Relaxed crystal structures

MgCu2Ge (Fm-3m), relaxed in r2SCAN:
{"group": "Fm-3m", "cell": {"a": 6.075}, "sites": [["Cu", "8c", 0.25, 0.25, 0.25], ["Mg", "4a", 0, 0, 0], ["Ge", "4b", 0.5, 0.5, 0.5]]}

Li2InGe (Fm-3m), relaxed in r2SCAN:
{"group": "Fm-3m", "cell": {"a": 6.496}, "sites": [["Li", "8c", 0.25, 0.25, 0.25], ["In", "4a", 0, 0, 0], ["Ge", "4b", 0.5, 0.5, 0.5]]}

Ni2AlGe (Fm-3m), relaxed in r2SCAN:
{"group": "Fm-3m", "cell": {"a": 5.75}, "sites": [["Ni", "8c", 0.25, 0.25, 0.25], ["Al", "4a", 0, 0, 0], ["Ge", "4b", 0.5, 0.5, 0.5]]}

NaLi2Ge (Fm-3m), relaxed in r2SCAN:
{"group": "Fm-3m", "cell": {"a": 6.549}, "sites": [["Li", "8c", 0.25, 0.25, 0.25], ["Na", "4a", 0, 0, 0], ["Ge", "4b", 0.5, 0.5, 0.5]]}

Li2TlGe (Fm-3m), relaxed in r2SCAN:
{"group": "Fm-3m", "cell": {"a": 6.586}, "sites": [["Li", "8c", 0.25, 0.25, 0.25], ["Tl", "4a", 0, 0, 0], ["Ge", "4b", 0.5, 0.5, 0.5]]}
